Relaxed crystal structures

AlSn2Se5F (Cmmm), relaxed in r2SCAN+rVV10:
{"group": "Cmmm", "cell": {"a": 3.754, "b": 24.075, "c": 5.354}, "sites": [["Al", "2a", 0, 0, 0], ["Sn", "4j", 0, 0.1203, 0.5], ["Se", "2d", 0, 0, 0.5], ["Se", "4i", 0, 0.1002, 0], ["Se", "4j", 0, 0.3085, 0.5], ["F", "2b", 0.5, 0, 0]]}

AlSn2Se5F (C2/m), relaxed in r2SCAN+rVV10:
{"group": "C2/m", "cell": {"a": 37.778, "b": 3.823, "c": 6.155, "beta": 91.05}, "sites": [["Al", "4i", 0.9618, 0, 0.0393], ["F", "4i", 0.9927, 0, 0.8211], ["Se", "4i", 0.4435, 0, 0.2502], ["Se", "4i", 0.9118, 0, 0.7656], ["Sn", "4i", 0.3815, 0, 0.0073], ["Se", "4i", 0.8529, 0, 0.2637], ["Se", "4i", 0.3227, 0, 0.7492], ["Sn", "4i", 0.794, 0, 0.0035], ["Se", "4i", 0.2649, 0, 0.2567]]}

AlSn2Se5F (Cm), relaxed in r2SCAN+rVV10:
{"group": "Cm", "cell": {"a": 23.911, "b": 3.791, "c": 25.024, "beta": 97.34}, "sites": [["Al", "2a", 0, 0, 0], ["Al", "2a", 0.1304, 0, 0.9486], ["Al", "2a", -0.0096, 0, 0.8613], ["Al", "2a", 0.0779, 0, 0.1269], ["Al", "2a", 0.8532, 0, 0.9997], ["F", "2a", 0.5002, 0, 0.0007], ["F", "2a", 0.0712, 0, 0.9881], ["F", "2a", 0.9762, 0, 0.9291], ["F", "2a", 0.0242, 0, 0.0719], ["F", "2a", 0.9289, 0, 0.0129], ["Se", "2a", 0.0857, 0, 0.859], ["Se", "2a", 0.6843, 0, 0.9764], ["Se", "2a", 0.445, 0, 0.816], ["Se", "2a", 0.8337, 0, 0.9018], ["Se", "2a", 0.3208, 0, 0.0392], ["Se", "2a", 0.1701, 0, 0.099], ["Se", "2a", 0.5689, 0, 0.1819], ["Sn", "2a", 0.6931, 0, 0.1775], ["Sn", "2a", 0.3183, 0, 0.2475], ["Sn", "2a", 0.9455, 0, 0.3176], ["Sn", "2a", 0.5729, 0, 0.3888], ["Sn", "2a", 0.2003, 0, 0.4603], ["Sn", "2a", 0.8279, 0, 0.5313], ["Sn", "2a", 0.4567, 0, 0.5994], ["Sn", "2a", 0.0859, 0, 0.6666], ["Sn", "2a", 0.7088, 0, 0.7454], ["Sn", "2a", 0.3312, 0, 0.8263], ["Se", "2a", 0.8036, 0, 0.1693], ["Se", "2a", 0.4297, 0, 0.2392], ["Se", "2a", 0.058, 0, 0.311], ["Se", "2a", 0.6855, 0, 0.3823], ["Se", "2a", 0.3127, 0, 0.4534], ["Se", "2a", 0.9401, 0, 0.5217], ["Se", "2a", 0.5696, 0, 0.589], ["Se", "2a", 0.2008, 0, 0.6671], ["Se", "2a", 0.8242, 0, 0.7493], ["Se", "2a", 0.2038, 0, 0.2545], ["Se", "2a", 0.8318, 0, 0.3246], ["Se", "2a", 0.4594, 0, 0.3948], ["Se", "2a", 0.0868, 0, 0.466], ["Se", "2a", 0.7147, 0, 0.5378], ["Se", "2a", 0.3438, 0, 0.6085], ["Se", "2a", 0.9723, 0, 0.6759], ["Se", "2a", 0.595, 0, 0.7432], ["Se", "2a", 0.2186, 0, 0.8228]]}

AlSn2Se5F (P21/c), relaxed in r2SCAN+rVV10:
{"group": "P2_1/c", "cell": {"a": 33.542, "b": 3.819, "c": 6.624, "beta": 94.72}, "sites": [["Al", "4e", 0.0427, -0.0375, 0.7983], ["F", "4e", 0.0054, 0.6615, 0.6589], ["Se", "4e", 0.0761, 0.0251, 0.4866], ["Se", "4e", 0.1729, -0.0009, 0.197], ["Sn", "4e", 0.2201, 0.0002, 0.8833], ["Se", "4e", 0.2673, 0.0002, 0.5696], ["Se", "4e", 0.3595, 0, 0.2747], ["Sn", "4e", 0.4067, 0, 0.9611], ["Se", "4e", 0.4539, 0, 0.6474]]}

AlSn2Se5F (P2/m), relaxed in r2SCAN+rVV10:
{"group": "P2/m", "cell": {"a": 69.063, "b": 3.783, "c": 6.803, "beta": 94.97}, "sites": [["Al", "1a", 0, 0, 0], ["Al", "1c", 0, 0, 0.5], ["F", "1b", 0, 0.5, 0], ["F", "1f", 0, 0.5, 0.5], ["F", "2m", 0.0077, 0, 0.256], ["F", "2m", 0.0248, 0, 0.946], ["F", "2m", 0.0251, 0, 0.594], ["Al", "2m", 0.045, 0, 0.7953], ["Al", "2n", 0.4435, 0.5, 0.6117], ["Al", "2m", 0.4885, 0, 0.8151], ["Sn", "2n", 0.087, 0.5, 0.9895], ["Sn", "2m", 0.1326, 0, 0.1821], ["Sn", "2n", 0.1781, 0.5, 0.3817], ["Sn", "2m", 0.2235, 0, 0.5849], ["Sn", "2n", 0.2689, 0.5, 0.7894], ["Sn", "2m", 0.3141, 0, 0.9946], ["Sn", "2n", 0.3594, 0.5, 0.1993], ["Sn", "2m", 0.4046, 0, 0.4044], ["Se", "2n", 0.0608, 0.5, 0.6583], ["Se", "2m", 0.0648, 0, 0.1308], ["Se", "2n", 0.1102, 0.5, 0.3317], ["Se", "2m", 0.1555, 0, 0.528], ["Se", "2n", 0.2008, 0.5, 0.7298], ["Se", "2m", 0.2461, 0, 0.9341], ["Se", "2n", 0.2915, 0.5, 0.1397], ["Se", "2m", 0.337, 0, 0.3455], ["Se", "2n", 0.3822, 0.5, 0.5522], ["Se", "2m", 0.4291, 0, 0.7623], ["Se", "2m", 0.1093, 0, 0.8354], ["Se", "2n", 0.1553, 0.5, 0.0346], ["Se", "2m", 0.201, 0, 0.2368], ["Se", "2n", 0.2465, 0.5, 0.4411], ["Se", "2m", 0.292, 0, 0.6464], ["Se", "2n", 0.3374, 0.5, 0.852], ["Se", "2m", 0.3828, 0, 0.0575], ["Se", "2n", 0.4288, 0.5, 0.2756], ["Se", "2n", 0.4778, 0.5, 0.6037], ["Se", "2m", 0.4773, 0, 0.1298]]}

AlSn2Se5F (C2/m), relaxed in r2SCAN+rVV10:
{"group": "C2/m", "cell": {"a": 137.998, "b": 3.785, "c": 6.795, "beta": 94.13}, "sites": [["Al", "2a", 0, 0, 0], ["Al", "2c", 0, 0, 0.5], ["F", "2b", 0, 0.5, 0], ["F", "2d", 0, 0.5, 0.5], ["F", "4i", 0.0038, 0, 0.2549], ["F", "4i", 0.0124, 0, 0.9424], ["F", "4i", 0.0125, 0, 0.5902], ["Al", "4i", 0.0225, 0, 0.7884], ["Al", "4i", 0.7221, 0, 0.5415], ["Al", "4i", 0.7436, 0, 0.8563], ["Sn", "4i", 0.5435, 0, 0.9759], ["Sn", "4i", 0.0663, 0, 0.1609], ["Sn", "4i", 0.5891, 0, 0.3534], ["Sn", "4i", 0.1118, 0, 0.5496], ["Sn", "4i", 0.6345, 0, 0.7473], ["Sn", "4i", 0.1571, 0, 0.9459], ["Sn", "4i", 0.6798, 0, 0.1443], ["Sn", "4i", 0.2024, 0, 0.3441], ["Se", "4i", 0.5304, 0, 0.6487], ["Se", "4i", 0.0324, 0, 0.121], ["Se", "4i", 0.5551, 0, 0.3144], ["Se", "4i", 0.0778, 0, 0.5034], ["Se", "4i", 0.6004, 0, 0.6981], ["Se", "4i", 0.1231, 0, 0.8953], ["Se", "4i", 0.6458, 0, 0.0938], ["Se", "4i", 0.1685, 0, 0.2928], ["Se", "4i", 0.6911, 0, 0.4927], ["Se", "4i", 0.2144, 0, 0.6925], ["Se", "4i", 0.0546, 0, 0.8179], ["Se", "4i", 0.5776, 0, 0.0096], ["Se", "4i", 0.1005, 0, 0.2047], ["Se", "4i", 0.6233, 0, 0.4022], ["Se", "4i", 0.146, 0, 0.6006], ["Se", "4i", 0.6687, 0, 0.7997], ["Se", "4i", 0.1914, 0, -0.0007], ["Se", "4i", 0.7143, 0, 0.208], ["Se", "4i", 0.7388, 0, 0.5238], ["Se", "4i", 0.2388, 0, 0.0538]]}

AlSn2Se5F (P2/m), relaxed in r2SCAN+rVV10:
{"group": "P2/m", "cell": {"a": 68.526, "b": 3.79, "c": 6.662, "beta": 94.52}, "sites": [["Al", "1a", 0, 0, 0], ["Al", "1c", 0, 0, 0.5], ["F", "1b", 0, 0.5, 0], ["F", "1f", 0, 0.5, 0.5], ["F", "2m", 0.0083, 0, 0.2564], ["F", "2m", 0.0247, 0, 0.9392], ["F", "2m", 0.0255, 0, 0.5928], ["Al", "2m", 0.0461, 0, 0.797], ["Al", "2n", 0.0937, 0.5, 0.664], ["Al", "2m", 0.0942, 0, 0.1592], ["Se", "2n", 0.059, 0.5, 0.6121], ["Se", "2m", 0.0612, 0, 0.1362], ["Se", "2m", 0.1097, 0, 0.8378], ["Se", "2n", 0.1097, 0.5, 0.3478], ["Sn", "2m", 0.1802, 0, 0.2363], ["Sn", "2n", 0.1802, 0.5, 0.7359], ["Sn", "2m", 0.2715, 0, 0.3108], ["Sn", "2n", 0.2715, 0.5, 0.8108], ["Sn", "2m", 0.3629, 0, 0.3865], ["Sn", "2n", 0.3629, 0.5, 0.8865], ["Sn", "2m", 0.4543, 0, 0.4622], ["Sn", "2n", 0.4543, 0.5, 0.9622], ["Se", "2m", 0.157, 0, 0.5504], ["Se", "2n", 0.157, 0.5, 0.05], ["Se", "2m", 0.2484, 0, 0.6249], ["Se", "2n", 0.2484, 0.5, 0.1248], ["Se", "2m", 0.3398, 0, 0.7007], ["Se", "2n", 0.3398, 0.5, 0.2007], ["Se", "2m", 0.4312, 0, 0.7764], ["Se", "2n", 0.4312, 0.5, 0.2764], ["Se", "2m", 0.2032, 0, 0.9222], ["Se", "2n", 0.2032, 0.5, 0.4219], ["Se", "2m", 0.2946, 0, 0.9966], ["Se", "2n", 0.2946, 0.5, 0.4966], ["Se", "2m", 0.386, 0, 0.0723], ["Se", "2n", 0.386, 0.5, 0.5723], ["Se", "2m", 0.4774, 0, 0.148], ["Se", "2n", 0.4774, 0.5, 0.648]]}

AlSn2Se5F (Pmm2), relaxed in r2SCAN+rVV10:
{"group": "Pmm2", "cell": {"a": 47.791, "b": 3.8, "c": 6.209}, "sites": [["Al", "1a", 0, 0, 0], ["F", "1b", 0, 0.5, 0.0126], ["F", "2e", 0.0303, 0, 0.178], ["F", "2e", 0.0273, 0, 0.8075], ["Al", "2e", 0.0594, 0, 0.9848], ["Se", "2f", 0.0769, 0.5, 0.7888], ["Se", "2e", 0.0953, 0, 0.2823], ["Sn", "2f", 0.1222, 0.5, 0.0544], ["Sn", "2e", 0.1914, 0, 0.0651], ["Sn", "2f", 0.2609, 0.5, 0.0677], ["Sn", "2e", 0.3304, 0, 0.0643], ["Sn", "2f", 0.3998, 0.5, 0.0552], ["Se", "2f", 0.1676, 0.5, 0.3171], ["Se", "2e", 0.2376, 0, 0.3217], ["Se", "2f", 0.3075, 0.5, 0.3205], ["Se", "2e", 0.3775, 0, 0.3137], ["Se", "2f", 0.4507, 0.5, 0.2757], ["Se", "2e", 0.1461, 0, 0.804], ["Se", "2f", 0.2149, 0.5, 0.8127], ["Se", "2e", 0.2839, 0, 0.8131], ["Se", "2f", 0.353, 0.5, 0.8086], ["Se", "2e", 0.4217, 0, 0.7969], ["Al", "2e", 0.4616, 0, 0.0421], ["Se", "1c", 0.5, 0, 0.8169]]}

AlSn2Se5F (C2/m), relaxed in r2SCAN+rVV10:
{"group": "C2/m", "cell": {"a": 72.114, "b": 3.745, "c": 6.317, "beta": 92.09}, "sites": [["Al", "4i", 0.0002, 0, 0.2754], ["Al", "4i", 0.4527, 0, 0.1116], ["Sn", "4i", 0.0885, 0, 0.9228], ["Sn", "4i", 0.1808, 0, 0.9721], ["Sn", "4i", 0.2731, 0, 0.0091], ["Sn", "4i", 0.3654, 0, 0.0488], ["Se", "4i", 0.0252, 0, 0.0088], ["Se", "4i", 0.0582, 0, 0.6572], ["Se", "4i", 0.1188, 0, 0.1936], ["Se", "4i", 0.1502, 0, 0.7072], ["Se", "4i", 0.2115, 0, 0.2361], ["Se", "4i", 0.2424, 0, 0.7457], ["Se", "4i", 0.3038, 0, 0.2728], ["Se", "4i", 0.3348, 0, 0.7833], ["Se", "4i", 0.3956, 0, 0.3172], ["Se", "4i", 0.4281, 0, 0.8377], ["F", "4i", 0.016, 0, 0.5079], ["F", "4i", 0.4996, 0, 0.7232]]}
